Relaxed structures from a DFT study of an O vacancy near the interface of amorphous SiO2 on amorphous InGaZnO4 (model 2)

They can include metastable forms and reference structures, such as a clean host or a free molecule. Learned potentials proposed many of the starting structures, and made any amorphous part.

A periodic cell (Ga20In20O149Si35Zn20, charge +1, net moment 1 μB), relaxed in r2SCAN:
244
Lattice="11 0 0 0 11 0 0 0 26.7144" pbc="T T T"
O 1.288 6.974 0.065
In 10.977 9.101 0.114
Zn 8.94 1.104 0.21
O 6.926 1.331 0.152
O 3.543 9.134 0.158
O 7.163 3.843 0.496
Zn 10.603 3.433 0.561
O 6.65 6.849 0.73
O 6.833 9.421 0.936
O 9.726 10.568 1.026
Zn 5.874 0.069 1.064
Ga 2.525 10.588 1.142
Zn 2.735 7.686 1.252
O 9.872 7.859 1.415
Zn 10.984 6.275 1.642
Zn 2.25 2.647 1.688
O 3.908 6.309 1.744
O 9.444 2.372 1.75
O 1.486 9.176 1.822
O 4.2 0.055 1.865
O 0.867 4.195 1.91
O 9.041 5.319 1.93
O 1.579 0.914 2.153
In 8.547 9.234 2.297
Zn 10.503 0.785 2.482
In 7.842 3.423 2.56
In 5.71 6.706 2.607
O 3.346 3.388 3.028
O 1.25 6.78 3.088
In 2.816 5.369 3.284
O 6.535 2.028 3.374
O 7.549 7.648 3.471
Ga 4.521 10.253 3.535
O 6.735 5.08 3.573
Ga 8.519 5.98 3.636
Ga 1.528 8.561 3.646
O 8.893 10.867 3.556
O 3.454 8.757 3.747
In 0.129 3.687 3.804
O 6.338 10.194 3.765
Zn 4.729 2.439 3.971
O 0.142 1.711 4.249
Zn 1.884 0.862 4.275
O 9.211 4.246 4.34
O 4.455 6.311 4.434
O 3.826 0.655 4.516
Ga 7.31 0.711 4.462
O 0.861 10.021 4.619
O 1.556 4.697 5.143
Zn 6.903 8.717 5.146
Zn 10.04 0.113 5.168
Ga 5.763 5.169 5.306
Ga 3.698 7.774 5.477
O 8.634 1.445 5.626
O 4.577 3.685 5.571
O 1.747 7.791 5.58
O 5.026 9.065 5.953
O 6.614 6.783 6.125
O 8.391 9.583 6.072
O 6.205 0.976 6.234
Ga 2.8 3.649 6.166
O 2.35 1.848 6.287
In 0.373 6.304 6.304
In 9.083 3.335 6.407
O 7.075 4.267 6.371
In 4.309 0.119 6.532
Ga 1.075 9.529 6.485
O 10.977 0.03 6.929
O 9.556 5.426 6.938
O 3.938 6.73 7.035
Zn 7.916 0.457 7.304
Zn 6.204 2.729 7.255
Ga 7.755 5.869 7.282
O 2.695 9.907 7.257
Ga 0.877 1.543 7.421
O 10.915 3.115 7.463
Zn 5.55 7.78 7.495
O 10.9 8.35 7.49
Ga 9.071 8.874 7.599
O 2.821 4.153 7.928
O 8.085 2.331 8.118
O 1.092 6.091 8.315
Ga 3.008 5.999 8.411
O 8.226 7.429 8.353
O 4.427 0.656 8.59
O 8.379 10.169 8.774
Zn 3.366 2.514 8.862
Zn 0.239 4.405 8.902
O 5.428 3.096 8.98
O 7.245 5.248 9.021
O 5.424 8.786 9.041
O 1.679 1.46 9.079
In 3.541 9.752 9.182
Ga 0.678 7.861 9.284
O 2.595 7.781 9.572
Ga 8.625 2.727 9.816
O 4.239 5.812 9.805
Ga 8.738 6.187 9.813
Ga 5.706 4.676 9.896
O 0.509 9.619 10.047
Zn 9.816 10.586 10.05
O 9.977 1.521 10.158
O 9.515 4.404 10.175
O 10.326 7.113 10.259
In 7.019 8.949 10.32
In 5.319 1.381 10.42
Ga 0.713 1.957 10.534
O 3.705 2.647 10.833
O 1.051 3.811 10.793
O 7.373 2.162 11.093
Ga 3.728 7.102 11.148
O 3.486 10.604 11.071
O 7.88 7.119 11.171
O 6.093 10.647 11.3
O 8.717 9.739 11.528
Ga 2.758 3.916 11.65
O 5.944 4.747 11.725
In 1.577 10.108 11.764
Zn 10.558 4.662 11.949
O 5.33 7.895 11.864
O 0.92 1.098 12.116
O 3.01 5.681 12.216
In 9.659 7.948 12.26
O 2.727 8.264 12.3
In 7.617 0.394 12.464
Zn 6.948 3.398 12.666
In 6.699 6.415 12.773
In 4.402 9.663 12.765
O 10.791 6.3 12.85
Zn 1.474 7.044 13.173
O 0.312 9.062 13.303
O 2.575 3.42 13.412
O 6.185 1.858 13.481
O 8.1 4.742 13.527
O 10.349 3.463 13.611
O 9.008 0.721 13.841
O 8.173 7.576 13.831
O 2.453 10.487 13.814
In 0.95 2.094 13.908
O 5.642 10.49 14.17
In 3.469 5.066 14.259
O 5.281 6.215 14.397
Si 1.147 9.848 14.495
Si 9.182 4.1 14.582
Si 5.622 1.004 14.752
O 0.181 0.067 15.005
O 2.171 6.491 15.062
Si 9.537 10.978 15.143
O 4.158 1.528 15.225
O 8.979 9.489 15.33
O 8.306 3.022 15.42
Si 8.171 8.104 15.361
O 4.026 8.227 15.609
O 1.646 2.477 15.741
Si 5.302 7.23 15.699
O 9.857 5.014 15.759
O 6.601 8.148 15.787
O 1.435 8.899 15.761
O 6.605 1.153 16.043
Si 2.522 7.748 16.044
Si 3.172 2.404 16.141
O 3.883 3.976 16.145
O 9.198 0.781 16.492
Si 7.996 1.853 16.487
O 8.86 7.231 16.512
O 5.103 6.212 16.945
Si 9.392 5.829 17.087
Si 4.656 4.736 17.418
O 2.544 7.465 17.618
O 3.175 1.935 17.674
O 5.919 3.869 17.838
O 8.227 5.061 17.908
O 7.99 2.413 17.996
O 10.549 6.157 18.169
O 0.74 0.772 18.41
Si 7.397 3.815 18.504
O 3.636 4.82 18.64
Si 2.019 1.754 18.786
Si 2.571 7.895 19.177
O 1.402 3.17 19.261
O 9.855 9.759 19.271
O 2.972 9.44 19.402
Si 10.846 0.038 19.565
Si 10.855 6.531 19.722
O 1.13 7.513 19.776
O 2.887 1.058 19.97
O 3.648 7.034 20.002
O 7.347 3.814 20.111
Si 3.794 5.442 20.136
O 9.914 1.118 20.363
O 0.125 5.13 20.513
O 9.697 7.409 20.46
Si 2.552 10.57 20.495
Si 9.298 8.972 20.624
O 0.955 10.485 20.623
Si 1.263 3.977 20.656
O 5.256 5.228 20.711
O 2.658 4.727 21.026
O 7.71 9.016 21.003
Si 6.492 4.43 21.339
Si 9.387 0.575 21.806
O 0.993 2.857 21.794
O 7.767 0.506 21.939
O 9.827 9.966 21.857
O 3.204 10.392 21.933
O 7.392 5.473 22.149
O 5.869 3.261 22.264
Si 7.255 9.973 22.262
O 5.666 9.814 22.36
O 10.024 1.523 22.948
Si 4.39 10.559 22.988
Si 0.453 2.256 23.18
O 4.832 1.074 23.304
O 9.628 4.962 23.388
Si 8.259 5.849 23.448
O 8.839 7.368 23.379
Si 5.277 2.588 23.583
O 7.854 9.688 23.758
O 1.357 1.187 24.027
O 3.921 3.307 24.177
O 0.482 3.47 24.243
O 0.932 6.003 24.372
Si 8.879 8.612 24.414
O 3.856 9.886 24.351
Si 10.768 4.879 24.501
O 6.414 2.715 24.746
O 7.456 5.56 24.795
O 3.166 7.349 24.95
O 10.31 9.125 24.888
Si 3.996 8.679 25.395
Si 2.052 6.307 25.498
O 5.579 8.336 25.473
Si 1.146 1.234 25.645
Si 3.431 3.444 25.705
O 8.166 8.072 25.813
O 2.78 4.898 25.948
O 10.172 4.895 26.038
O 10.707 1.78 26.154
O 2.303 2.337 26.256
O 1.489 10.791 26.29
Si 6.301 2.773 26.359
Si 6.74 8.213 26.562
O 4.702 3.044 26.672
In 8.226 5.634 26.676

A periodic cell (Ga20In20O149Si35Zn20, charge +2), relaxed in r2SCAN:
244
Lattice="11 0 0 0 11 0 0 0 26.7144" pbc="T T T"
O 4.54 3.087 0.031
Zn 8.749 1.041 0.216
O 6.494 1.109 0.242
In 10.818 9.109 0.211
Zn 10.46 3.391 0.541
O 7.071 3.647 0.512
Zn 5.148 10.698 0.487
O 6.758 6.723 0.651
O 6.45 9.264 0.864
O 9.304 10.374 0.887
Zn 2.902 7.948 1.185
Zn 0.409 6.222 1.268
O 10.039 7.625 1.543
Ga 2.084 10.912 1.548
O 9.196 2.351 1.602
O 4.009 6.504 1.699
Zn 2.12 2.835 1.779
O 0.743 4.285 1.782
O 3.878 0.154 1.921
O 1.426 9.237 1.872
O 8.942 5.209 1.986
In 7.944 9.744 2.295
In 5.85 6.669 2.543
O 1.207 1.232 2.625
In 7.803 3.516 2.696
O 1.457 6.771 2.934
Ga 9.102 6.828 2.919
Zn 10.177 1.425 2.989
O 3.349 3.457 3.04
In 3.047 5.474 3.281
O 7.564 7.832 3.279
O 6.503 4.961 3.506
Ga 4.525 10.364 3.505
O 8.905 0.073 3.599
O 6.582 2.116 3.626
In 10.988 4.621 3.72
Ga 1.557 8.527 3.67
O 6.364 10.287 3.741
O 3.461 8.874 3.803
Zn 4.735 2.504 4.015
O 9.713 3.105 4.203
O 4.54 6.419 4.441
O 10.088 6.374 4.409
Zn 1.916 0.822 4.492
O 0.857 10.071 4.622
O 3.91 0.682 4.655
Ga 7.336 0.799 4.657
O 1.583 4.872 5.144
Ga 5.813 5.124 5.246
Zn 6.987 8.516 5.158
Zn 9.914 10.617 5.283
O 1.759 7.824 5.526
Ga 3.743 7.813 5.491
O 4.529 3.732 5.603
O 8.784 1.162 5.868
O 5.2 8.982 5.949
O 8.644 9.198 5.887
O 1.984 1.985 6.035
Ga 2.716 3.707 6.108
O 6.649 6.665 6.139
O 7.191 4.141 6.224
O 6.324 0.948 6.345
In 0.28 6.389 6.285
In 9.212 3.174 6.364
Ga 1.167 9.485 6.506
In 4.542 10.937 6.586
O 9.623 5.24 6.963
O 3.911 6.758 7.042
O 0.05 10.928 6.961
Ga 7.838 5.715 7.223
O 2.823 9.827 7.207
Zn 6.256 2.777 7.284
Ga 0.849 1.485 7.467
Zn 5.603 7.63 7.54
O 10.963 8.294 7.487
Zn 7.983 0.523 7.56
O 10.865 2.996 7.644
Ga 9.116 8.762 7.591
O 2.794 4.097 7.895
O 8.081 2.38 8.176
O 1.097 6.067 8.301
O 8.289 7.3 8.285
Ga 3.001 5.948 8.388
O 4.458 0.607 8.589
O 8.428 10.069 8.719
Zn 3.392 2.503 8.857
Zn 0.212 4.416 8.908
O 5.41 3.069 8.971
O 7.241 5.186 8.973
O 5.47 8.771 8.996
O 1.749 1.381 9.062
In 3.564 9.706 9.201
Ga 0.702 7.806 9.307
O 2.612 7.752 9.584
O 4.255 5.786 9.77
Ga 8.731 6.136 9.797
Ga 8.666 2.704 9.868
Ga 5.718 4.644 9.891
O 0.522 9.575 10.04
O 10.001 1.451 10.136
Zn 9.813 10.513 10.079
O 9.51 4.382 10.223
O 10.317 7.085 10.248
In 5.327 1.352 10.436
In 6.95 8.869 10.413
Ga 0.743 1.903 10.506
O 3.711 2.609 10.827
O 1.053 3.757 10.781
O 7.391 2.111 11.108
Ga 3.736 7.055 11.144
O 3.497 10.557 11.08
O 7.877 7.053 11.162
O 6.087 10.619 11.306
O 8.691 9.68 11.519
Ga 2.75 3.866 11.65
O 5.972 4.703 11.714
O 5.35 7.865 11.846
In 1.582 10.07 11.761
Zn 10.567 4.601 11.98
O 0.94 1.065 12.104
O 3.033 5.63 12.2
In 9.671 7.899 12.255
O 2.744 8.216 12.307
In 7.597 0.338 12.502
Zn 6.971 3.354 12.676
O 10.811 6.258 12.838
In 6.729 6.353 12.79
In 4.383 9.617 12.805
Zn 1.493 6.989 13.172
O 0.315 9.034 13.282
O 2.582 3.375 13.407
O 6.194 1.829 13.496
O 10.36 3.409 13.633
O 8.115 4.689 13.553
O 8.2 7.528 13.828
O 2.459 10.445 13.813
O 9.011 0.646 13.854
In 0.969 2.041 13.917
O 5.673 10.458 14.155
In 3.495 5.011 14.252
O 5.296 6.176 14.377
Si 1.148 9.803 14.488
Si 9.196 4.043 14.613
Si 5.637 0.966 14.765
O 0.193 0.025 15.008
O 2.19 6.434 15.037
O 4.168 1.475 15.228
Si 9.549 10.918 15.161
O 8.322 2.962 15.447
Si 8.191 8.046 15.367
O 9.027 9.415 15.351
O 4.038 8.185 15.567
O 1.675 2.439 15.745
Si 5.321 7.195 15.68
O 1.438 8.836 15.737
O 9.872 4.956 15.788
O 6.612 8.124 15.754
Si 2.538 7.695 16.014
O 6.615 1.1 16.057
Si 3.201 2.373 16.146
O 3.926 3.94 16.133
O 9.205 0.718 16.509
Si 8.006 1.795 16.515
O 8.83 7.148 16.527
O 5.138 6.178 16.924
Si 9.406 5.769 17.121
Si 4.694 4.704 17.412
O 2.575 7.402 17.581
O 3.228 1.94 17.686
O 5.952 3.839 17.847
O 7.992 2.343 18.029
O 8.277 4.984 17.973
O 10.572 6.131 18.183
O 0.806 0.771 18.389
Si 7.414 3.749 18.548
O 3.67 4.806 18.631
Si 2.079 1.744 18.8
Si 2.615 7.87 19.128
O 1.463 3.147 19.307
O 3.012 9.423 19.306
O 9.901 9.764 19.253
Si 10.909 0.03 19.534
Si 10.908 6.511 19.729
O 1.186 7.49 19.75
O 2.947 1.022 19.97
O 3.705 7.041 19.965
Si 3.851 5.451 20.115
O 7.337 3.732 20.159
O 10.022 1.13 20.354
Si 2.604 10.517 20.437
O 0.191 5.119 20.538
O 9.774 7.41 20.478
Si 9.378 8.976 20.616
O 1.012 10.436 20.576
Si 1.34 3.977 20.688
O 5.322 5.257 20.672
O 2.732 4.743 21.035
O 7.793 9.027 20.993
Si 6.521 4.456 21.358
Si 9.49 0.59 21.793
O 7.872 0.541 21.919
O 1.112 2.874 21.86
O 9.908 9.976 21.852
O 3.248 10.269 21.872
O 7.468 5.52 22.094
Si 7.351 10.013 22.227
O 5.76 9.913 22.258
O 5.853 3.414 22.395
O 10.116 1.532 22.945
Si 4.453 10.603 22.862
O 4.732 1.165 23.098
Si 0.527 2.271 23.224
O 9.645 4.947 23.401
Si 8.294 5.865 23.426
O 8.895 7.375 23.427
Si 5.179 2.619 23.601
O 7.912 9.708 23.738
O 1.376 1.202 24.149
O 3.797 3.278 24.228
O 0.523 3.498 24.287
O 0.92 6.064 24.341
O 4.062 9.948 24.281
Si 8.922 8.642 24.434
Si 10.794 4.909 24.501
O 7.45 5.544 24.745
O 6.245 2.591 24.831
O 3.195 7.422 24.75
O 10.366 9.13 24.932
Si 4.129 8.661 25.226
O 5.654 8.111 25.291
Si 2.102 6.42 25.377
Si 1.038 1.312 25.736
Si 3.317 3.506 25.748
O 2.758 5.012 25.929
O 8.214 8.159 25.852
O 10.541 1.779 26.122
O 10.213 4.96 26.058
O 2.126 2.476 26.385
Si 6.096 2.613 26.45
Si 6.736 8.085 26.475
In 8.153 5.354 26.625
O 1.37 10.951 26.563
O 1.446 7.207 26.656
O 3.775 9.238 26.701

A periodic cell (Ga20In20O149Si35Zn20, charge +1, net moment 1 μB), relaxed in r2SCAN:
244
Lattice="11 0 0 0 11 0 0 0 26.7144" pbc="T T T"
O 6.844 1.322 0.137
O 1.232 6.963 0.074
Zn 8.863 1.17 0.227
O 3.566 9.124 0.167
In 10.886 9.115 0.282
Zn 10.579 3.394 0.537
O 7.154 3.828 0.543
O 6.637 6.793 0.696
O 6.711 9.412 0.846
Zn 5.708 0.036 0.875
O 9.6 10.597 1.023
Ga 2.487 10.586 1.141
Zn 2.745 7.679 1.261
Zn 0.162 6.067 1.527
O 9.388 2.417 1.732
Zn 2.269 2.627 1.691
O 3.891 6.282 1.733
O 9.148 5.41 1.811
O 1.455 9.156 1.801
O 4.147 0.074 1.857
O 0.865 4.136 1.876
O 9.812 8.022 1.927
O 1.529 0.909 2.134
In 8.262 9.523 2.348
Zn 10.456 0.873 2.515
In 5.722 6.625 2.579
In 7.936 3.596 2.745
O 1.278 6.751 3.032
O 3.275 3.366 3.106
Ga 9.035 6.756 3.127
In 2.871 5.381 3.343
O 7.423 7.742 3.364
O 6.589 2.117 3.451
O 6.519 4.967 3.505
Ga 4.548 10.27 3.53
O 8.889 0.049 3.571
Ga 1.492 8.538 3.639
O 3.425 8.798 3.723
O 6.385 10.261 3.712
In 0.213 3.664 3.837
Zn 4.782 2.516 3.96
Zn 1.91 0.826 4.235
O 0.201 1.69 4.298
O 9.309 4.108 4.35
O 3.846 0.68 4.494
Ga 7.313 0.806 4.528
O 4.446 6.357 4.454
O 0.852 10.008 4.61
Zn 6.918 8.698 5.139
Zn 10.03 0.061 5.202
O 1.588 4.72 5.18
Ga 5.822 5.184 5.248
O 1.731 7.775 5.537
Ga 3.703 7.822 5.461
O 4.61 3.716 5.608
O 8.663 1.399 5.746
O 5.052 9.113 5.893
O 8.534 9.453 5.92
O 6.612 6.807 6.122
Ga 2.843 3.665 6.196
O 6.212 1.008 6.265
O 7.126 4.298 6.34
In 0.411 6.308 6.338
O 2.428 1.857 6.354
In 9.128 3.356 6.37
In 4.295 0.181 6.524
Ga 1.096 9.531 6.476
O 0.02 0.028 6.945
O 9.599 5.462 6.918
O 3.903 6.826 7.052
Zn 6.202 2.81 7.236
Ga 7.789 5.896 7.242
O 2.733 9.884 7.225
Zn 7.918 0.566 7.401
Ga 0.903 1.553 7.421
O 10.949 3.13 7.463
Zn 5.557 7.809 7.468
O 10.937 8.351 7.49
Ga 9.096 8.882 7.54
O 2.837 4.189 7.952
O 8.087 2.428 8.137
O 1.109 6.107 8.348
O 8.257 7.452 8.333
Ga 3.027 6.035 8.424
O 4.426 0.675 8.595
O 8.4 10.19 8.701
Zn 3.366 2.529 8.869
Zn 0.271 4.406 8.91
O 5.431 3.127 8.976
O 7.264 5.28 8.996
O 5.448 8.821 9.011
O 1.683 1.469 9.093
In 3.558 9.765 9.17
Ga 0.689 7.882 9.29
O 2.604 7.809 9.595
Ga 8.638 2.776 9.829
O 4.271 5.853 9.803
Ga 8.752 6.215 9.794
Ga 5.732 4.708 9.882
O 0.515 9.641 10.042
Zn 9.822 10.601 10.008
O 9.97 1.538 10.156
O 9.533 4.439 10.184
O 10.336 7.139 10.265
In 7.014 8.955 10.318
In 5.338 1.409 10.406
Ga 0.708 1.964 10.539
O 3.717 2.654 10.841
O 1.056 3.817 10.802
O 7.385 2.189 11.097
O 3.492 10.604 11.067
Ga 3.736 7.12 11.156
O 7.887 7.134 11.161
O 6.104 10.672 11.286
O 8.722 9.757 11.487
Ga 2.765 3.92 11.652
O 5.965 4.766 11.715
In 1.585 10.119 11.758
O 5.344 7.919 11.854
Zn 10.568 4.685 11.953
O 0.915 1.105 12.12
O 3.02 5.688 12.211
In 9.668 7.969 12.247
O 2.739 8.272 12.321
In 7.637 0.416 12.44
Zn 6.947 3.416 12.674
In 6.711 6.433 12.767
In 4.408 9.681 12.762
O 10.793 6.319 12.86
Zn 1.478 7.055 13.178
O 0.315 9.08 13.296
O 2.577 3.43 13.415
O 6.2 1.863 13.479
O 8.101 4.758 13.541
O 10.351 3.473 13.611
O 9.012 0.708 13.839
O 8.181 7.598 13.821
O 2.458 10.505 13.812
In 0.953 2.103 13.908
O 5.649 10.494 14.168
In 3.475 5.076 14.256
O 5.286 6.228 14.388
Si 1.154 9.861 14.49
Si 9.186 4.105 14.586
Si 5.632 1.007 14.746
O 0.188 0.075 15.009
O 2.18 6.496 15.067
Si 9.545 10.976 15.145
O 4.167 1.534 15.213
O 8.999 9.485 15.347
O 8.31 3.021 15.416
Si 8.181 8.107 15.358
O 4.035 8.234 15.615
O 1.652 2.477 15.742
Si 5.31 7.236 15.695
O 9.866 5.004 15.773
O 6.61 8.152 15.784
O 1.444 8.906 15.752
O 6.609 1.153 16.042
Si 2.53 7.756 16.044
Si 3.18 2.403 16.134
O 3.891 3.975 16.14
O 9.204 0.783 16.491
Si 8.001 1.853 16.483
O 8.861 7.22 16.506
O 5.113 6.211 16.937
Si 9.394 5.825 17.094
Si 4.662 4.737 17.41
O 2.546 7.478 17.619
O 3.187 1.92 17.664
O 5.92 3.868 17.841
O 8.228 5.059 17.918
O 7.994 2.41 17.993
O 10.544 6.16 18.182
O 0.76 0.748 18.431
Si 7.398 3.808 18.505
O 3.634 4.826 18.626
Si 2.04 1.739 18.783
O 1.419 3.157 19.25
Si 2.575 7.896 19.18
O 9.892 9.733 19.315
O 2.978 9.439 19.416
Si 10.873 0.023 19.596
Si 10.866 6.519 19.734
O 1.138 7.506 19.783
O 2.918 1.057 19.969
O 3.654 7.033 20.001
O 7.347 3.791 20.113
Si 3.801 5.44 20.124
O 9.923 1.097 20.381
O 0.143 5.112 20.513
O 9.72 7.388 20.501
Si 2.584 10.575 20.512
Si 1.283 3.96 20.647
O 5.265 5.223 20.689
Si 9.33 8.953 20.669
O 0.988 10.502 20.667
O 2.674 4.716 21.019
O 7.745 8.996 21.067
Si 6.502 4.441 21.329
Si 9.415 0.562 21.834
O 1.024 2.83 21.779
O 9.864 9.955 21.897
O 3.267 10.398 21.937
O 7.798 0.485 21.998
O 7.415 5.515 22.089
O 5.885 3.303 22.297
Si 7.301 9.952 22.33
O 5.713 9.804 22.445
O 10.051 1.524 22.959
Si 4.427 10.575 23.018
Si 0.488 2.245 23.174
O 4.866 1.095 23.32
O 9.612 4.912 23.356
Si 8.27 5.84 23.41
O 8.899 7.343 23.419
Si 5.279 2.619 23.606
O 7.918 9.659 23.822
O 1.376 1.176 24.033
O 3.9 3.313 24.183
O 0.523 3.477 24.216
O 0.884 6.023 24.35
O 3.874 9.914 24.383
Si 10.759 4.859 24.465
Si 8.921 8.564 24.48
O 7.419 5.549 24.725
O 6.389 2.769 24.787
O 3.094 7.381 24.947
O 10.345 9.03 25.024
O 5.554 8.248 25.422
Si 3.984 8.67 25.391
Si 1.997 6.32 25.481
Si 1.128 1.22 25.648
Si 3.394 3.459 25.706
O 2.726 4.913 25.927
O 8.178 8.016 25.865
O 10.16 4.862 25.998
O 10.678 1.762 26.125
O 2.28 2.337 26.259
O 1.461 10.78 26.3
Si 6.261 2.797 26.404
Si 6.703 8.152 26.533
In 8.175 5.54 26.602
O 4.657 3.087 26.696

A periodic cell (Ga20In20O149Si35Zn20, charge +1, net moment 1 μB), relaxed in r2SCAN:
244
Lattice="11 0 0 0 11 0 0 0 26.7144" pbc="T T T"
O 6.892 1.336 0.098
O 1.263 7.001 0.066
Zn 8.921 1.094 0.169
O 3.539 9.119 0.181
In 10.97 9.057 0.178
O 7.109 3.856 0.4
Zn 10.574 3.445 0.608
O 6.677 6.844 0.753
Zn 5.81 0.054 0.946
O 6.819 9.434 0.9
O 9.708 10.565 1.011
Ga 2.504 10.615 1.137
Zn 2.731 7.657 1.297
O 9.858 7.829 1.568
O 9.351 2.365 1.713
Zn 0.049 6.258 1.705
O 3.949 6.268 1.725
O 4.187 0.089 1.833
Zn 2.148 2.704 1.758
O 1.468 9.219 1.823
O 8.988 5.24 1.912
O 0.772 4.229 2.006
O 1.548 0.938 2.154
In 8.512 9.324 2.296
In 7.724 3.45 2.412
Zn 10.488 0.859 2.477
In 5.706 6.715 2.615
O 3.391 3.397 2.987
O 1.448 6.854 2.97
In 2.861 5.352 3.316
O 6.54 2.082 3.391
O 7.505 7.748 3.437
Ga 8.563 6.212 3.458
Ga 4.544 10.293 3.498
O 6.883 5.128 3.598
Ga 1.575 8.607 3.642
O 8.92 10.927 3.567
O 3.508 8.778 3.724
O 6.36 10.247 3.742
Zn 4.724 2.445 3.978
In 10.939 3.883 3.972
O 0.148 1.823 4.226
Zn 1.881 0.936 4.265
O 4.523 6.316 4.428
O 3.83 0.672 4.494
Ga 7.331 0.759 4.46
O 10.059 5.898 4.456
O 0.897 10.072 4.607
Zn 10.109 0.203 5.154
O 1.641 4.723 5.16
Zn 6.884 8.772 5.151
Ga 5.846 5.167 5.3
O 1.754 7.806 5.533
Ga 3.714 7.781 5.466
O 8.658 1.458 5.648
O 4.635 3.703 5.574
O 5.049 9.063 5.955
O 6.67 6.747 6.134
O 8.372 9.594 6.083
O 6.221 0.978 6.209
Ga 2.845 3.669 6.18
In 0.306 6.302 6.219
O 2.416 1.85 6.304
O 7.19 4.22 6.313
In 4.312 0.131 6.513
Ga 1.086 9.518 6.459
In 9.18 3.249 6.571
O 0.012 0.032 6.922
O 3.958 6.736 7.014
Zn 6.236 2.733 7.226
O 9.609 5.308 7.186
O 2.705 9.905 7.238
Zn 7.9 0.411 7.299
Ga 7.799 5.813 7.294
O 10.885 8.327 7.43
Ga 0.973 1.49 7.463
Zn 5.59 7.746 7.486
O 0.004 3.043 7.579
Ga 9.063 8.856 7.594
O 2.878 4.151 7.94
O 8.092 2.276 8.164
O 1.114 6.101 8.238
O 8.228 7.409 8.349
Ga 3.022 6.005 8.388
O 4.471 0.624 8.574
O 8.383 10.143 8.781
Zn 3.401 2.513 8.87
Zn 0.198 4.474 8.896
O 5.457 3.072 8.955
O 7.245 5.219 9.018
O 5.442 8.749 9.033
O 1.759 1.386 9.122
Ga 0.686 7.825 9.24
In 3.567 9.727 9.158
O 2.606 7.762 9.55
O 4.26 5.806 9.787
Ga 8.749 6.147 9.802
Ga 8.641 2.683 9.861
Ga 5.706 4.646 9.894
O 0.501 9.573 10.023
Zn 9.818 10.558 10.059
O 10.003 1.486 10.167
O 9.506 4.365 10.217
O 10.355 7.051 10.229
In 7.03 8.913 10.32
In 5.348 1.351 10.401
Ga 0.736 1.946 10.52
O 3.768 2.658 10.832
O 1.068 3.794 10.787
O 3.5 10.576 11.049
O 7.379 2.117 11.116
Ga 3.75 7.079 11.133
O 7.905 7.087 11.164
O 6.097 10.614 11.296
O 8.722 9.706 11.532
Ga 2.769 3.891 11.644
O 5.964 4.721 11.721
In 1.588 10.084 11.726
O 5.352 7.87 11.858
Zn 10.568 4.627 11.96
O 0.948 1.078 12.102
O 3.032 5.656 12.208
In 9.681 7.916 12.242
O 2.743 8.239 12.277
In 7.601 0.343 12.492
Zn 6.952 3.369 12.675
In 4.412 9.641 12.748
O 10.811 6.275 12.843
In 6.722 6.387 12.766
Zn 1.502 7.005 13.146
O 0.326 9.047 13.267
O 2.593 3.389 13.405
O 6.187 1.839 13.501
O 8.112 4.709 13.535
O 10.364 3.431 13.62
O 9.012 0.686 13.845
O 8.195 7.547 13.823
O 2.472 10.46 13.79
In 0.97 2.061 13.899
In 3.494 5.03 14.248
O 5.666 10.464 14.154
O 5.3 6.183 14.387
Si 1.162 9.82 14.463
Si 9.194 4.063 14.588
Si 5.633 0.97 14.762
O 0.198 0.035 14.988
O 2.192 6.455 15.043
Si 9.555 10.944 15.141
O 4.169 1.476 15.251
O 9.002 9.454 15.332
O 8.316 2.984 15.424
Si 8.188 8.072 15.353
O 4.042 8.195 15.596
O 1.658 2.435 15.738
Si 5.319 7.199 15.688
O 1.447 8.864 15.724
O 9.865 4.976 15.769
O 6.615 8.12 15.774
O 6.624 1.103 16.049
Si 2.534 7.717 16.019
O 3.893 3.939 16.138
Si 3.179 2.367 16.15
O 9.221 0.748 16.493
Si 8.012 1.813 16.488
O 8.865 7.195 16.509
O 5.12 6.178 16.932
Si 9.389 5.794 17.091
Si 4.662 4.707 17.408
O 2.542 7.443 17.595
O 3.176 1.915 17.689
O 5.912 3.827 17.84
O 8.216 5.026 17.901
O 7.995 2.376 17.997
O 10.532 6.123 18.187
O 0.741 0.758 18.428
Si 7.394 3.776 18.499
O 3.63 4.813 18.619
Si 2.024 1.736 18.804
Si 2.558 7.888 19.149
O 1.411 3.156 19.273
O 9.846 9.748 19.294
O 2.957 9.435 19.368
Si 10.845 0.023 19.58
Si 10.853 6.521 19.73
O 1.115 7.519 19.748
O 2.886 1.036 19.993
O 3.629 7.033 19.986
O 7.343 3.775 20.107
Si 3.802 5.444 20.111
O 9.918 1.106 20.378
O 0.154 5.131 20.531
O 9.701 7.396 20.482
Si 2.55 10.538 20.494
O 5.285 5.262 20.646
Si 9.3 8.96 20.65
O 0.954 10.461 20.634
Si 1.286 3.972 20.664
O 2.691 4.711 21.022
O 7.715 9.004 21.044
Si 6.479 4.43 21.308
Si 9.394 0.57 21.825
O 1.011 2.855 21.805
O 9.833 9.96 21.881
O 3.211 10.302 21.922
O 7.775 0.498 21.973
O 7.397 5.457 22.12
O 5.787 3.293 22.224
Si 7.269 9.966 22.302
O 5.683 9.816 22.415
O 10.028 1.53 22.956
Si 4.374 10.545 22.99
O 4.746 1.092 23.233
Si 0.46 2.26 23.187
O 9.616 4.943 23.388
Si 8.251 5.836 23.426
O 8.842 7.354 23.383
Si 5.195 2.599 23.532
O 7.879 9.677 23.797
O 1.349 1.188 24.042
O 3.853 3.316 24.16
O 0.489 3.479 24.245
O 0.903 6.019 24.374
Si 8.897 8.583 24.435
O 3.869 9.906 24.383
Si 10.758 4.877 24.501
O 6.355 2.698 24.675
O 7.425 5.551 24.759
O 3.138 7.368 24.941
O 10.325 9.069 24.941
Si 3.984 8.678 25.412
Si 2.025 6.33 25.497
O 5.565 8.302 25.481
Si 1.125 1.247 25.66
Si 3.381 3.456 25.698
O 8.17 8.026 25.828
O 2.749 4.92 25.95
O 10.158 4.89 26.038
O 10.682 1.797 26.163
O 2.256 2.366 26.27
Si 6.253 2.764 26.283
O 1.474 10.803 26.294
O 4.669 3.037 26.631
In 8.22 5.633 26.625
Si 6.734 8.195 26.562
